Relaxed structures from a DFT study of these cases:
- an O vacancy with added 2 Cl near the interface of amorphous SiO2 on amorphous InGaZnO4 (model 2)
- an O vacancy near the interface of amorphous SiO2 on amorphous InGaZnO4 (model 2)

They can include metastable forms and reference structures, such as a clean host or a free molecule. Learned potentials proposed many of the starting structures, and made any amorphous part.

A periodic cell (Cl2Ga20In20O149Si35Zn20), relaxed in r2SCAN:
246
Lattice="11 0 0 0 11 0 0 0 26.7144" pbc="T T T"
In 8.408 5.804 0.111
In 10.971 9.02 0.051
Zn 9.009 1.151 0.229
O 6.978 1.476 0.151
O 3.516 9.026 0.162
Zn 10.72 3.504 0.61
O 7.225 3.979 0.573
O 6.709 6.92 0.754
O 6.792 9.497 0.883
Zn 5.891 0.186 0.958
O 9.725 10.53 0.977
Ga 2.528 10.501 1.087
Zn 2.653 7.546 1.248
O 9.71 7.787 1.286
Zn 2.34 2.531 1.721
O 3.959 6.224 1.69
O 4.218 0.043 1.76
O 9.538 2.395 1.789
O 1.419 9.167 1.808
O 1.02 4.066 2.002
O 1.613 0.826 2.144
O 9.089 5.319 2.112
In 8.466 9.216 2.257
Zn 10.559 0.708 2.432
Zn 10.702 6.55 2.352
In 7.902 3.43 2.593
In 5.727 6.635 2.59
O 1.484 6.823 2.929
O 3.502 3.298 2.984
In 2.837 5.231 3.181
O 6.604 1.981 3.332
Ga 4.569 10.235 3.412
O 7.473 7.616 3.467
O 8.944 10.791 3.529
O 6.765 5.055 3.65
Ga 1.611 8.58 3.629
O 3.521 8.744 3.697
O 6.371 10.149 3.704
In 0.073 3.602 3.784
Ga 8.505 5.97 3.857
Zn 4.822 2.375 3.988
Zn 1.933 0.816 4.231
O 0.182 1.632 4.242
O 3.87 0.594 4.45
Ga 7.362 0.642 4.399
O 9.168 4.064 4.411
O 4.459 6.252 4.412
O 10.073 6.727 4.455
O 0.911 10.005 4.612
Zn 10.112 0.088 5.127
O 1.551 4.646 5.056
Zn 6.881 8.659 5.101
Ga 5.758 5.147 5.335
Ga 3.702 7.7 5.434
O 1.776 7.763 5.527
O 8.659 1.332 5.601
O 4.591 3.644 5.568
O 5.043 8.968 5.953
O 6.205 0.885 6.112
Ga 2.786 3.631 6.095
In 0.246 6.319 6.149
O 8.322 9.503 6.084
O 2.418 1.803 6.233
O 6.677 6.698 6.203
In 9.073 3.23 6.402
O 7.088 4.214 6.371
In 4.317 0.016 6.452
Ga 1.077 9.453 6.456
O 0.01 10.966 6.926
O 3.946 6.654 7.001
Zn 6.156 2.631 7.056
Zn 7.9 0.35 7.227
O 9.556 5.296 7.215
O 2.692 9.837 7.235
Ga 0.945 1.477 7.346
O 10.947 3.019 7.368
Ga 7.705 5.709 7.43
Zn 5.54 7.692 7.482
O 10.864 8.288 7.453
Ga 9.042 8.759 7.562
O 2.688 4.151 7.853
O 8.026 2.227 8.035
O 1.103 6.128 8.213
Ga 3.037 5.933 8.393
O 4.565 0.4 8.507
O 8.21 7.368 8.49
O 5.284 3.027 8.67
Zn 0.148 4.458 8.66
O 8.379 10.086 8.728
Zn 3.374 2.603 8.805
O 1.802 1.451 9.002
O 5.37 8.54 9.123
In 3.547 9.644 9.138
O 7.239 5.106 9.177
Ga 0.7 7.766 9.258
O 2.647 7.683 9.617
Ga 8.542 2.7 9.713
O 4.328 5.669 9.769
O 9.988 1.503 9.857
Ga 8.799 6.047 9.877
Zn 9.852 10.567 9.937
O 0.54 9.537 10.014
Ga 5.683 4.299 10.056
In 5.35 1.285 10.216
O 9.555 4.278 10.22
In 7.123 8.792 10.156
O 10.428 6.978 10.337
Ga 0.695 1.947 10.357
O 6.962 2.648 10.724
O 1.099 3.776 10.723
O 4.035 2.941 10.75
O 3.506 10.657 10.997
Ga 3.933 7.029 11.06
O 6.201 10.573 11.148
O 8.026 7.009 11.256
O 8.771 9.607 11.389
Ga 2.753 3.938 11.571
In 1.603 10.116 11.737
O 0.942 1.121 11.937
O 5.504 7.858 11.861
Zn 10.531 4.196 11.967
O 5.926 4.745 12.015
O 3.252 5.644 12.211
In 9.767 7.972 12.214
O 2.908 8.331 12.331
In 4.565 9.67 12.535
Cl 8.954 1.673 12.588
Zn 7.193 3.289 12.649
In 7.567 10.775 12.692
In 6.913 6.385 12.869
Cl 0.12 6.108 13.193
O 0.265 9.148 13.166
O 2.809 3.291 13.282
Zn 2.295 6.859 13.447
O 5.608 0.023 13.749
O 10.688 3.332 13.743
O 8.386 4.531 13.691
In 4.474 4.413 13.812
In 1.322 1.898 13.853
O 5.774 2.692 13.889
O 8.43 7.469 13.929
O 2.116 10.8 13.863
O 5.482 6.186 14.411
O 8.337 10.267 14.43
Si 0.965 9.846 14.486
Si 5.496 1.326 14.742
Si 9.466 3.839 14.734
O 10.867 10.801 15.201
O 2.517 6.367 15.255
O 4.016 1.424 15.363
Si 8.261 7.754 15.534
O 4.156 8.324 15.515
O 1.526 8.791 15.544
O 8.718 2.638 15.554
Si 9.365 10.316 15.627
O 1.657 2.552 15.733
Si 5.37 7.252 15.665
O 6.69 8.169 15.707
O 6.564 1.206 15.939
O 10.114 4.753 15.929
Si 2.677 7.762 16.022
O 4.076 3.929 16.125
O 9.383 8.767 16.123
Si 3.154 2.498 16.22
O 8.362 6.47 16.503
Si 7.992 1.615 16.578
O 8.902 0.306 16.799
O 5.118 6.3 16.941
Si 9.473 5.53 17.202
Si 4.767 4.789 17.379
O 2.678 7.755 17.622
O 3.148 2.066 17.758
O 6.129 4.081 17.819
O 7.789 2.161 18.078
O 10.527 6.342 18.128
O 8.697 4.58 18.24
O 0.732 0.841 18.436
Si 7.462 3.635 18.624
O 3.739 4.825 18.607
Si 1.982 1.848 18.838
Si 2.639 8.016 19.204
O 1.327 3.255 19.277
O 9.857 9.838 19.286
Si 10.845 0.107 19.594
O 3.06 9.531 19.572
Si 10.878 6.659 19.691
O 1.166 7.627 19.725
O 2.844 1.173 20.035
O 3.681 7.065 19.974
Si 3.839 5.473 20.098
O 7.274 3.658 20.219
O 9.918 1.194 20.387
O 0.15 5.263 20.49
O 9.721 7.505 20.466
Si 9.286 9.054 20.63
Si 2.551 10.686 20.59
Si 1.25 4.082 20.665
O 5.286 5.259 20.722
O 0.953 10.551 20.653
O 2.682 4.779 20.981
O 7.691 9.108 20.983
Si 6.443 4.385 21.402
Si 9.383 0.648 21.827
O 0.968 2.981 21.822
O 7.761 0.592 21.943
O 9.812 10.039 21.869
O 3.167 10.605 22.053
Si 7.226 10.06 22.243
O 5.737 3.236 22.284
O 7.34 5.377 22.277
O 5.631 9.937 22.33
O 10.037 1.579 22.969
Si 4.389 10.639 23.078
Si 0.466 2.321 23.201
O 8.75 7.394 23.349
O 9.625 4.993 23.422
O 4.882 1.099 23.549
Si 8.242 5.853 23.53
Si 5.261 2.651 23.683
O 7.825 9.741 23.726
O 1.384 1.248 24.027
O 3.9 3.381 24.233
O 0.483 3.501 24.29
O 0.931 6.025 24.295
Si 8.848 8.651 24.369
O 3.861 9.881 24.39
Si 10.773 4.914 24.527
O 6.436 2.902 24.782
O 3.219 7.318 24.829
O 10.299 9.129 24.818
O 7.559 5.626 24.947
Si 2.038 6.374 25.419
Si 3.992 8.634 25.389
O 5.576 8.307 25.451
Si 1.195 1.264 25.654
Si 3.432 3.531 25.767
O 8.154 8.175 25.788
O 2.708 4.958 25.974
O 10.232 4.929 26.077
O 10.774 1.82 26.2
O 1.524 10.796 26.244
O 2.365 2.35 26.286
Si 6.354 2.946 26.403
Si 6.732 8.254 26.544
O 1.283 7.161 26.61
O 4.742 3.193 26.71

A periodic cell (Cl2Ga20In20O149Si35Zn20), relaxed in r2SCAN:
246
Lattice="11 0 0 0 11 0 0 0 26.7144" pbc="T T T"
O 4.766 3.164 0.024
In 8.418 5.763 0.066
In 0.014 9.041 0.05
Zn 9.041 1.17 0.238
O 7.011 1.453 0.2
O 3.55 9.048 0.153
Zn 10.765 3.513 0.617
O 7.25 3.965 0.571
O 6.73 6.894 0.731
O 6.863 9.477 0.882
Zn 5.933 0.145 0.99
O 9.777 10.56 0.982
Ga 2.568 10.523 1.099
Zn 2.689 7.58 1.257
O 9.77 7.836 1.304
O 4.001 6.264 1.699
O 4.258 0.039 1.782
O 9.567 2.422 1.776
Zn 2.373 2.564 1.751
O 1.463 9.189 1.814
O 1.05 4.098 2.011
O 9.118 5.354 2.084
O 1.661 0.853 2.15
Zn 10.755 6.564 2.322
In 8.533 9.254 2.271
Zn 10.602 0.752 2.435
In 7.951 3.466 2.603
In 5.771 6.676 2.594
O 1.521 6.857 2.944
O 3.53 3.337 3.018
In 2.883 5.278 3.193
O 6.647 2.037 3.356
O 7.514 7.663 3.456
Ga 4.608 10.264 3.453
O 8.977 10.851 3.53
Ga 1.639 8.617 3.64
O 6.811 5.103 3.656
O 3.552 8.774 3.709
O 6.417 10.207 3.716
In 0.127 3.652 3.817
Ga 8.553 6.021 3.835
Zn 4.867 2.417 4.014
Zn 1.974 0.866 4.25
O 0.204 1.673 4.219
Ga 7.406 0.7 4.415
O 9.209 4.123 4.408
O 4.496 6.293 4.428
O 3.927 0.637 4.472
O 10.115 6.776 4.45
O 0.952 10.052 4.614
Zn 10.134 0.132 5.13
O 1.599 4.717 5.061
Zn 6.942 8.709 5.108
Ga 5.805 5.195 5.339
Ga 3.742 7.757 5.439
O 8.696 1.408 5.617
O 4.655 3.682 5.593
O 1.807 7.821 5.553
O 5.082 9.043 5.934
O 2.407 1.874 6.143
Ga 2.835 3.68 6.073
O 8.392 9.57 6.069
O 6.251 0.982 6.167
In 0.276 6.384 6.161
O 6.701 6.789 6.185
In 9.095 3.318 6.412
O 7.116 4.296 6.415
In 4.385 0.087 6.482
Ga 1.129 9.529 6.467
O 0.047 0.04 6.907
O 3.98 6.741 7.027
Zn 7.946 0.454 7.246
Zn 6.211 2.718 7.173
O 9.583 5.394 7.213
O 2.748 9.928 7.231
Ga 0.959 1.575 7.294
O 10.992 3.14 7.327
Ga 7.756 5.845 7.406
Zn 5.568 7.796 7.482
O 10.925 8.392 7.517
Ga 9.102 8.887 7.581
O 2.846 4.172 7.834
O 8.087 2.328 8.077
O 1.108 6.175 8.232
Ga 3.001 5.98 8.346
O 4.553 0.629 8.544
O 8.25 7.499 8.485
Zn 0.101 4.538 8.7
O 8.437 10.227 8.724
Zn 3.504 2.604 8.794
O 1.868 1.51 8.896
O 5.503 3.083 8.908
O 7.192 5.32 9.134
O 5.405 8.752 9.062
In 3.548 9.806 9.153
Ga 0.685 7.887 9.321
O 2.612 7.84 9.597
O 10.155 1.601 9.808
Ga 8.627 2.662 9.773
O 4.163 5.759 9.814
Ga 8.762 6.175 9.91
Ga 5.636 4.606 9.953
Zn 9.896 10.662 9.993
In 7.126 8.923 10.145
O 0.579 9.668 10.122
O 9.466 4.358 10.212
Ga 0.856 2.08 10.279
In 5.316 1.353 10.426
O 10.389 7.102 10.387
O 1.073 3.947 10.644
O 3.921 2.962 10.767
O 3.602 10.751 11.016
O 7.388 2.113 11.055
Ga 3.702 7.155 11.076
O 7.913 7.087 11.278
O 8.706 9.694 11.347
O 6.183 10.587 11.284
Ga 2.746 4.064 11.572
O 1.56 1.47 11.807
O 5.98 4.707 11.788
O 5.331 7.792 11.809
In 1.653 10.359 11.796
Zn 10.495 4.211 11.893
O 2.919 5.872 12.218
In 9.55 8.083 12.306
O 2.799 8.551 12.301
In 7.685 0.296 12.539
In 4.644 9.656 12.533
Cl 10.017 0.876 12.571
Zn 6.944 3.291 12.672
In 6.652 6.374 12.812
Cl 10.782 6.072 13.237
O 2.584 3.586 13.338
Zn 1.666 7.36 13.254
O 6.177 1.678 13.409
O 0.248 8.956 13.353
O 10.421 3.346 13.669
In 1.163 2.053 13.795
O 8.048 4.4 13.818
O 8.16 7.371 13.936
O 1.784 10.958 13.91
In 3.412 5.164 14.28
O 8.078 10.324 14.291
O 5.109 10.489 14.285
O 5.208 6.286 14.45
Si 0.744 9.939 14.598
Si 5.397 1.006 14.69
Si 9.219 3.719 14.734
O 3.997 1.772 15.022
O 2.16 6.638 15.079
O 10.574 10.795 15.277
O 8.582 2.416 15.497
Si 8.086 7.652 15.538
Si 9.057 10.276 15.54
O 1.571 2.668 15.687
O 3.997 8.34 15.7
O 1.443 9.053 15.744
Si 5.222 7.299 15.764
O 6.566 8.143 15.839
O 9.91 4.597 15.94
O 6.273 1.239 16.034
O 9.207 8.715 15.971
Si 3.087 2.537 16.104
Si 2.485 7.892 16.081
O 3.839 4.077 16.208
O 8.265 6.406 16.536
Si 7.763 1.513 16.584
O 8.53 0.119 16.801
O 4.957 6.315 17.022
Si 9.376 5.45 17.211
Si 4.731 4.778 17.432
O 3.124 1.909 17.577
O 6.146 4.065 17.593
O 2.425 7.56 17.64
O 7.71 2.126 18.075
O 10.48 6.263 18.088
O 8.635 4.548 18.315
O 0.717 0.778 18.399
Si 7.365 3.608 18.572
Si 2.01 1.754 18.736
O 3.897 4.654 18.786
O 1.414 3.18 19.213
Si 2.523 7.901 19.214
O 9.891 9.755 19.277
O 2.959 9.424 19.514
Si 10.844 0.056 19.577
Si 10.796 6.537 19.674
O 1.091 7.49 19.816
O 2.913 1.069 19.895
O 3.635 6.993 19.925
O 7.005 3.679 20.126
Si 3.811 5.428 20.215
O 9.892 1.126 20.361
O 0.056 5.103 20.412
O 9.642 7.408 20.427
Si 2.56 10.628 20.53
Si 1.214 3.978 20.612
Si 9.28 8.979 20.61
O 0.962 10.569 20.659
O 2.579 4.763 21.005
O 5.171 5.327 21.031
O 7.688 9.062 20.971
Si 6.394 4.376 21.447
Si 9.396 0.577 21.816
O 0.962 2.853 21.752
O 9.822 9.963 21.846
O 7.777 0.535 21.947
O 3.214 10.573 21.975
O 7.439 5.303 22.22
Si 7.24 10.006 22.245
O 5.793 3.172 22.326
O 5.648 9.884 22.339
O 10.062 1.502 22.957
Si 4.393 10.594 23.053
Si 0.488 2.255 23.174
O 8.79 7.359 23.326
O 9.699 4.981 23.389
Si 8.301 5.809 23.49
O 4.873 1.049 23.553
Si 5.283 2.591 23.713
O 7.85 9.689 23.724
O 1.41 1.206 24.026
O 0.534 3.471 24.224
O 3.936 3.35 24.254
O 0.997 5.995 24.309
O 3.828 9.818 24.337
Si 8.885 8.607 24.36
Si 10.833 4.883 24.505
O 6.456 2.824 24.815
O 10.328 9.101 24.815
O 7.595 5.562 24.893
O 3.286 7.271 24.875
Si 4.026 8.624 25.389
Si 2.084 6.348 25.451
O 5.621 8.353 25.45
Si 1.219 1.255 25.654
Si 3.463 3.504 25.786
O 8.194 8.107 25.775
O 2.74 4.928 26.008
O 10.265 4.898 26.045
O 10.802 1.832 26.183
O 2.391 2.329 26.289
O 1.541 10.791 26.258
Si 6.377 2.907 26.434
Si 6.779 8.24 26.541
O 1.32 7.149 26.627

A periodic cell (Cl2Ga20In20O149Si35Zn20), relaxed in r2SCAN:
246
Lattice="11 0 0 0 11 0 0 0 26.7144" pbc="T T T"
In 0.02 9.01 0.005
O 7.018 1.476 0.145
In 8.472 5.861 0.137
O 3.555 9.037 0.128
Zn 9.04 1.162 0.245
O 7.284 3.99 0.517
Zn 10.726 3.525 0.629
O 6.679 6.923 0.664
O 6.819 9.514 0.84
Zn 5.904 0.193 0.926
O 9.78 10.526 0.947
Ga 2.566 10.507 1.095
Zn 2.66 7.554 1.225
O 9.748 7.761 1.204
Zn 2.309 2.547 1.747
O 3.948 6.239 1.689
O 4.254 0.053 1.77
O 9.551 2.408 1.805
O 1.484 9.158 1.804
O 1.002 4.069 2.046
O 1.635 0.824 2.155
O 9.07 5.354 2.156
In 8.521 9.223 2.179
Zn 10.593 0.718 2.448
Zn 10.649 6.58 2.437
In 5.731 6.674 2.534
In 7.913 3.502 2.55
O 1.48 6.838 2.941
O 3.509 3.32 2.962
In 2.829 5.248 3.179
O 6.635 2.013 3.309
O 7.471 7.7 3.302
Ga 4.623 10.278 3.437
O 6.681 4.999 3.501
O 8.997 10.806 3.488
Ga 1.729 8.58 3.629
O 3.641 8.747 3.689
In 0.006 3.628 3.817
O 6.415 10.219 3.774
Zn 4.84 2.384 3.947
Ga 8.374 6.064 4.035
Zn 1.939 0.865 4.249
Ga 7.451 0.692 4.312
O 0.162 1.649 4.253
O 4.481 6.239 4.433
O 10.063 6.778 4.42
O 3.894 0.621 4.478
O 9.099 4.119 4.468
O 0.98 10.021 4.567
O 1.534 4.688 5.064
Zn 7.029 8.669 5.086
Zn 10.069 0.038 5.167
Ga 5.793 5.068 5.215
O 4.592 3.617 5.516
Ga 3.85 7.709 5.458
O 1.943 7.782 5.52
O 8.63 1.372 5.609
O 7.158 6.557 5.571
Ga 2.807 3.666 6.049
O 5.169 8.998 5.971
In 0.293 6.435 6.059
O 8.483 9.559 6.076
O 2.364 1.871 6.206
O 6.201 0.99 6.321
In 8.969 3.295 6.425
Ga 1.149 9.554 6.388
In 4.366 0.089 6.489
O 6.933 4.269 6.551
O 0.044 0.039 6.906
O 4.191 6.734 7.104
Zn 7.903 0.338 7.197
O 9.499 5.414 7.189
O 10.96 8.374 7.239
O 2.755 9.923 7.198
Ga 0.891 1.589 7.319
Ga 7.667 5.903 7.281
Zn 6.158 2.658 7.367
O 10.871 3.115 7.369
Ga 9.026 8.681 7.629
Zn 5.557 8.023 7.657
O 2.908 4.191 7.813
O 7.446 7.665 8.008
O 8.068 2.301 8.14
O 1.116 6.167 8.176
Ga 3.039 6.011 8.332
Zn 10.901 4.648 8.543
O 4.367 0.761 8.573
O 8.42 10.154 8.722
Zn 3.374 2.594 8.792
O 1.71 1.493 8.985
Ga 0.602 7.878 9.094
O 5.538 3.088 9.158
O 7.193 5.402 9.152
O 9.7 7.552 9.172
O 5.27 9.011 9.244
In 3.352 9.914 9.184
O 2.623 7.838 9.531
Ga 8.632 2.746 9.801
Zn 9.959 10.657 9.822
O 4.091 5.708 9.899
Ga 8.664 6.228 9.937
O 0.626 9.64 9.947
O 10.042 1.596 10.023
Ga 5.675 4.715 9.982
O 9.484 4.485 10.22
In 7.112 9.107 10.16
Ga 0.774 2.087 10.405
In 5.157 1.369 10.477
O 3.615 2.751 10.805
O 1.068 3.877 10.85
Ga 3.657 7.222 11.075
O 3.476 10.808 11.103
O 7.546 2.268 11.236
Cl 0.297 6.743 11.262
O 6.161 10.732 11.349
O 8.038 7.271 11.355
O 8.796 9.952 11.389
Ga 2.788 4.144 11.584
O 5.955 4.801 11.834
O 5.308 7.87 11.807
In 1.544 10.237 11.786
O 0.812 1.187 11.987
Zn 10.522 4.415 11.958
O 3.012 5.893 12.304
In 7.759 0.536 12.443
O 2.767 8.525 12.358
In 4.581 9.72 12.571
In 9.371 8.466 12.73
Zn 6.942 3.43 12.767
In 6.622 6.511 12.803
O 2.704 3.572 13.349
Zn 1.607 7.261 13.295
O 0.266 9.268 13.317
O 6.212 1.785 13.472
O 10.391 3.354 13.598
In 1.249 2.087 13.787
O 8.086 4.567 13.842
O 2.052 0.013 13.96
O 7.894 7.669 14.023
O 8.554 10.529 14.033
Cl 10.563 6.489 14.09
In 3.548 5.173 14.297
O 5.303 10.508 14.274
O 5.304 6.385 14.531
Si 0.94 10.072 14.615
Si 5.446 1.039 14.718
Si 9.23 3.785 14.709
O 4.02 1.738 15.06
O 2.313 6.62 15.124
O 8.535 2.433 15.325
O 10.801 10.983 15.313
Si 9.27 10.458 15.472
Si 8.08 7.812 15.642
O 1.6 2.72 15.671
O 1.475 9.018 15.695
O 4.051 8.413 15.784
Si 5.27 7.363 15.874
O 9.253 8.888 15.883
O 6.301 1.274 16.08
Si 3.111 2.552 16.108
O 9.879 4.477 16.05
Si 2.544 7.898 16.105
O 6.593 8.222 16.137
O 3.906 4.069 16.201
Si 7.807 1.612 16.532
O 8.433 6.512 16.486
O 8.607 0.231 16.696
O 4.961 6.322 17.073
Si 9.427 5.489 17.236
Si 4.724 4.784 17.467
O 3.11 1.944 17.584
O 6.126 4.063 17.686
O 2.427 7.602 17.667
O 7.872 2.265 17.997
O 10.573 6.254 18.096
O 0.71 0.804 18.385
O 8.572 4.748 18.378
Si 7.407 3.675 18.61
Si 1.995 1.784 18.742
O 3.815 4.666 18.768
O 1.395 3.202 19.233
Si 2.542 7.922 19.245
O 9.882 9.779 19.244
O 2.994 9.44 19.542
Si 10.841 0.073 19.563
Si 10.829 6.555 19.694
O 2.905 1.093 19.887
O 3.644 6.994 19.946
O 1.111 7.522 19.854
O 7.096 3.626 20.174
Si 3.811 5.423 20.213
O 9.894 1.148 20.343
O 9.642 7.428 20.391
O 0.077 5.131 20.45
Si 2.562 10.655 20.531
Si 1.222 3.99 20.644
Si 9.27 8.997 20.58
O 0.963 10.574 20.631
O 5.222 5.296 20.93
O 7.677 9.079 20.931
O 2.601 4.756 21.035
Si 6.404 4.344 21.454
Si 9.381 0.592 21.792
O 0.96 2.856 21.769
O 9.816 9.98 21.808
O 7.759 0.552 21.891
O 3.204 10.638 21.977
Si 7.223 10.024 22.208
O 5.724 3.15 22.286
O 7.393 5.272 22.291
O 5.63 9.895 22.311
O 10.042 1.504 22.943
Si 4.386 10.603 23.053
Si 0.467 2.252 23.185
O 8.742 7.379 23.299
O 9.689 5.008 23.395
Si 8.287 5.826 23.526
O 4.897 1.033 23.591
Si 5.266 2.591 23.703
O 7.855 9.728 23.676
O 1.387 1.203 24.034
O 3.911 3.332 24.243
O 0.493 3.462 24.236
O 1.008 5.973 24.273
Si 8.871 8.633 24.327
O 3.779 9.811 24.304
Si 10.823 4.889 24.512
O 6.461 2.876 24.765
O 3.302 7.254 24.837
O 10.331 9.093 24.765
O 7.637 5.617 24.956
Si 2.093 6.34 25.412
O 5.613 8.394 25.376
Si 4.012 8.623 25.357
Si 1.211 1.254 25.665
O 8.174 8.19 25.75
Si 3.463 3.5 25.784
O 2.738 4.924 25.994
O 10.28 4.919 26.057
O 10.799 1.831 26.206
O 2.392 2.325 26.293
O 1.538 10.785 26.256
Si 6.401 2.946 26.389
Si 6.745 8.276 26.493
O 1.325 7.167 26.564
O 4.786 3.173 26.707

A periodic cell (Cl2Ga20In20O149Si35Zn20, charge +1, net moment 1 μB), relaxed in r2SCAN:
246
Lattice="11 0 0 0 11 0 0 0 26.7144" pbc="T T T"
O 4.755 3.183 0.036
In 0.009 9.038 0.013
In 8.452 5.857 0.106
O 3.523 9.051 0.101
Zn 9.04 1.183 0.231
O 7.021 1.509 0.195
Zn 10.762 3.53 0.602
O 7.234 4.025 0.592
O 6.694 6.94 0.724
Zn 5.915 0.199 0.927
O 6.817 9.515 0.872
O 9.767 10.551 0.953
Ga 2.563 10.511 1.072
Zn 2.693 7.57 1.219
O 9.742 7.803 1.238
O 4.255 0.04 1.744
Zn 2.376 2.547 1.738
O 3.99 6.252 1.698
O 9.586 2.433 1.792
O 1.47 9.172 1.798
O 1.064 4.09 1.998
O 1.656 0.836 2.136
O 9.132 5.361 2.088
In 8.512 9.247 2.217
Zn 10.758 6.598 2.316
Zn 10.605 0.729 2.409
In 7.944 3.479 2.574
In 5.757 6.681 2.587
O 1.522 6.852 2.944
O 3.499 3.305 3.05
In 2.862 5.256 3.163
O 6.654 2.032 3.322
O 7.511 7.668 3.429
Ga 4.62 10.258 3.404
O 8.983 10.828 3.493
Ga 1.695 8.612 3.614
O 6.808 5.112 3.657
O 3.603 8.75 3.687
O 6.418 10.198 3.725
In 0.102 3.607 3.769
Ga 8.552 6.033 3.817
Zn 4.882 2.399 3.99
Zn 1.984 0.85 4.213
O 0.206 1.641 4.216
O 3.935 0.619 4.439
Ga 7.418 0.689 4.362
O 9.202 4.133 4.38
O 4.489 6.27 4.449
O 10.113 6.816 4.404
O 0.988 10.029 4.598
O 1.591 4.691 5.029
Zn 10.127 0.099 5.095
Zn 6.951 8.707 5.089
Ga 5.811 5.196 5.334
Ga 3.779 7.726 5.465
O 1.869 7.809 5.545
O 8.685 1.395 5.571
O 4.685 3.653 5.584
Ga 2.845 3.64 6.008
In 0.327 6.378 6.047
O 5.088 9.025 5.955
O 8.396 9.597 6.039
O 2.414 1.834 6.129
O 6.237 1.005 6.16
O 6.735 6.833 6.166
In 9.041 3.31 6.345
In 4.39 0.071 6.443
O 7.107 4.341 6.449
Ga 1.166 9.523 6.437
O 0.024 10.997 6.877
O 9.592 5.425 7.092
O 4.04 6.707 7.106
Zn 7.92 0.488 7.207
Ga 0.925 1.55 7.24
Zn 6.169 2.744 7.153
O 10.952 3.105 7.211
O 2.766 9.917 7.238
Ga 7.798 5.904 7.374
Zn 5.612 7.806 7.503
O 10.963 8.376 7.466
Ga 9.174 8.947 7.52
O 2.877 4.102 7.777
O 8.088 2.351 8.059
O 1.141 6.149 8.141
Ga 3.003 5.875 8.339
O 4.561 0.643 8.517
Zn 10.956 4.583 8.451
O 8.349 7.578 8.483
Zn 3.468 2.478 8.686
O 8.49 10.28 8.682
O 1.777 1.447 8.861
O 5.518 3.157 8.906
O 7.098 5.57 9.123
O 5.474 8.791 9.069
In 3.588 9.794 9.142
Ga 0.709 7.854 9.233
O 2.627 7.803 9.605
Ga 8.651 2.722 9.753
O 10.149 1.652 9.881
Ga 5.702 4.663 9.915
Ga 8.707 6.319 9.932
Zn 9.989 10.726 9.894
O 9.455 4.477 9.99
O 3.965 5.519 10.014
In 7.234 9.09 10.071
O 0.563 9.602 10.051
Ga 0.883 2.165 10.258
O 10.509 6.914 10.309
In 5.372 1.407 10.358
O 1.25 3.997 10.487
O 3.74 2.653 10.641
O 7.348 2.165 10.99
O 3.517 10.685 11.013
Zn 10.972 5.212 11.186
Ga 3.483 7.194 11.19
Ga 2.994 4.197 11.286
O 6.161 10.593 11.272
O 7.929 7.303 11.352
O 8.821 9.909 11.356
O 1.267 1.35 11.81
O 6.08 4.704 11.752
O 5.157 7.761 11.821
In 1.565 10.298 11.769
O 2.617 5.931 12.247
O 2.674 8.58 12.423
In 7.655 0.366 12.503
In 4.583 9.671 12.513
Cl 9.644 1.715 12.741
Zn 7.106 3.325 12.702
In 6.492 6.442 12.778
In 9.214 8.405 12.762
O 3.074 3.529 13.005
Cl 10.605 5.988 13.257
Zn 1.473 7.374 13.349
O 6.209 1.714 13.433
O 0.155 9.04 13.419
In 1.639 2.152 13.682
O 1.71 0.047 13.971
O 8.251 4.193 13.951
O 8.026 7.151 14.076
O 8.279 10.043 14.051
O 5.221 10.477 14.238
O 10.693 2.949 14.28
In 3.198 5.097 14.299
O 5.068 6.254 14.448
Si 5.368 1.016 14.655
Si 0.695 10.022 14.669
O 3.881 1.668 14.927
Si 9.304 3.56 14.985
O 2.069 6.662 15.136
O 2.061 3.478 15.355
O 10.46 10.768 15.371
Si 8.979 10.131 15.522
Si 8.014 7.452 15.693
O 8.564 2.376 15.82
Si 5.142 7.227 15.789
O 3.962 8.321 15.75
O 1.432 9.106 15.762
O 6.521 8.02 15.938
Si 3.277 2.684 16.049
O 10.018 4.579 16.05
O 9.144 8.575 15.967
O 6.123 1.322 16.059
Si 2.438 7.914 16.13
O 4.399 3.855 16.256
Si 7.606 1.428 16.698
O 8.259 6.259 16.735
O 8.202 10.929 16.666
O 4.925 6.261 17.061
O 2.751 1.878 17.305
Si 9.451 5.338 17.362
Si 4.928 4.727 17.53
O 2.361 7.614 17.691
O 6.38 4.249 17.941
O 7.544 1.951 18.223
O 10.489 6.241 18.218
O 0.559 0.754 18.354
O 8.893 4.244 18.402
Si 1.858 1.727 18.633
O 3.875 4.519 18.719
Si 7.533 3.475 18.77
O 1.33 3.146 19.197
Si 2.545 7.856 19.28
O 9.846 9.712 19.31
Si 10.787 0.022 19.591
O 3.032 9.35 19.643
O 2.886 1.015 19.658
Si 10.829 6.52 19.799
O 3.65 6.865 19.88
O 1.123 7.473 19.925
Si 3.839 5.297 20.153
O 7.293 3.551 20.346
O 9.856 1.107 20.373
O 0.098 5.083 20.52
O 9.662 7.387 20.531
Si 2.574 10.658 20.485
Si 1.225 3.915 20.627
O 0.973 10.572 20.611
Si 9.261 8.953 20.668
O 5.262 5.175 20.848
O 2.635 4.633 20.984
O 7.668 9.039 21.004
Si 6.439 4.301 21.497
O 0.976 2.772 21.745
Si 9.361 0.573 21.834
O 7.741 0.531 21.935
O 9.815 9.966 21.87
O 3.229 10.822 21.927
Si 7.192 10.011 22.246
O 5.738 3.122 22.336
O 7.326 5.322 22.338
O 5.597 9.904 22.309
O 10.028 1.499 22.97
Si 4.362 10.633 23.043
Si 0.465 2.234 23.177
O 8.741 7.383 23.343
O 9.648 5.001 23.404
Si 8.258 5.838 23.548
O 4.91 1.013 23.685
O 7.803 9.718 23.726
Si 5.271 2.579 23.753
O 1.389 1.199 24.037
O 0.498 3.474 24.195
O 3.73 9.765 24.236
O 3.909 3.33 24.265
O 0.978 5.989 24.288
Si 8.848 8.643 24.36
Si 10.805 4.886 24.494
O 6.45 2.898 24.825
O 10.301 9.126 24.792
O 3.285 7.236 24.86
O 7.592 5.615 24.971
Si 3.991 8.621 25.334
Si 2.065 6.334 25.431
O 5.595 8.403 25.409
Si 1.202 1.252 25.66
Si 3.446 3.501 25.796
O 8.162 8.171 25.783
O 2.706 4.916 26.01
O 10.263 4.91 26.044
O 10.791 1.843 26.187
O 2.384 2.315 26.301
O 1.513 10.783 26.254
Si 6.376 2.969 26.443
Si 6.732 8.279 26.523
O 1.309 7.153 26.604
